Relaxed surfaces of SiMg2O4 (I4/mmm)

Miller indices refer to the conventional cell with roughly a = 3.5 Å, c = 10.1 Å. A slab's termination, or an adsorbate's site, needn't be the most stable one. Unless it was free, the lattice is the bulk crystal's, which may come from another functional.

A (103) slab (20 Mg, 40 O and 10 Si atoms), relaxed in r2SCAN with the first 20 atoms held:
70
Lattice="6.9145 0 0 -1.7286 7.4327 0 0 0 26.7094" pbc="T T F"
O 0 1.53 12.113
O 3.457 1.53 12.113
O 0 4.01 12.116
O 3.457 4.01 12.116
O 0 6.491 12.119
O 3.457 6.491 12.119
Mg 1.729 5.156 13.232
Mg 5.186 5.156 13.232
Si 0 2.804 13.355
O 1.729 2.804 13.355
Si 3.457 2.804 13.355
O 5.186 2.804 13.355
Mg 1.729 0.453 13.477
Mg 5.186 0.453 13.477
O 0 1.598 14.593
O 3.457 1.598 14.593
O 0 4.079 14.596
O 3.457 4.079 14.596
O 1.729 6.55 14.59
O 5.186 6.55 14.59
O 5.135 3.687 7.189
O -0.136 6.928 7.197
Mg 5.384 5.517 7.543
O 1.68 2.381 7.598
O 6.557 1.057 7.799
Mg 3.599 2.752 7.813
O 3.835 0.792 7.874
O 3.568 6.146 7.923
Si 1.312 0.849 8.03
Mg -0.159 3.091 7.953
Mg 1.473 6.16 8.196
Si 5.256 0.271 8.37
O 0.034 5.067 8.956
O 1.546 0.577 9.66
O 3.49 3.115 9.813
O 5.263 0.438 9.986
O -0.264 2.893 9.956
O 2.158 5.37 10.168
Si -0.313 4.444 10.449
O 5.054 5.142 10.512
Si 3.479 4.555 10.591
Mg 1.663 2.174 10.87
Mg 5.106 2.111 10.989
Mg 5.19 7.192 11.044
Mg 1.812 7.119 11.104
Si 0.03 0.451 15.723
Mg 0.167 5.601 15.73
O 5.27 0.104 15.822
Si 3.525 0.37 15.855
Mg 3.761 5.491 15.873
O 1.704 0.183 16.085
Mg 2.652 3.033 16.173
Mg -0.642 3.123 16.262
O 5.483 4.945 16.738
O 3.685 1.577 17.101
O 0.944 3.936 17.071
O -0.14 1.345 17.181
O 1.963 6.507 17.21
O 3.217 4.415 17.519
Mg 5.139 0.379 17.902
Si 1.693 5.076 18.061
Mg 1.33 0.373 18.391
Si 5.466 5.214 18.369
O 0.089 5.827 18.568
O 4.652 6.572 18.735
Mg 3.307 3.158 19.096
O 5.402 3.766 19.185
O 1.835 1.857 19.449
Mg 0.476 3.216 19.499
O 1.921 4.554 19.596

A (103) slab (10 Mg, 20 O and 5 Si atoms), relaxed in r2SCAN with the first 11 atoms held:
35
Lattice="3.4573 0 0 -1.7286 7.4327 0 0 0 26.9488" pbc="T T F"
Mg 0 0.136 12.113
Si 0 5.217 12.236
O 1.729 5.217 12.236
Mg 1.729 2.865 12.359
O 0 1.53 13.471
O 0 4.01 13.474
O 0 6.491 13.477
Mg 1.729 5.156 14.59
Si 0 2.804 14.713
O 1.729 2.804 14.713
Mg 1.729 0.453 14.835
O 0 2.887 6.61
Si 1.729 2.652 7.202
Mg 0 4.835 7.487
O 1.729 4.087 8.086
O 1.729 1.476 8.273
O 0 6.254 8.672
Si 1.729 0.229 9.619
O 0 0.358 9.745
Mg 0 2.392 9.933
Mg 1.729 5.368 9.925
O 1.729 1.793 10.745
O 0 4.185 10.74
O 0 6.703 11.085
O 1.729 6.871 15.554
O 0 4.349 15.715
O 0 1.89 16.163
O 0 7.362 17.047
Si 1.729 7.142 17.247
Mg 1.729 1.919 17.334
Mg 0 4.947 17.524
O 1.729 5.669 17.968
O 0 0.875 18.453
O 1.729 3.076 18.998
Mg 0 2.431 19.469
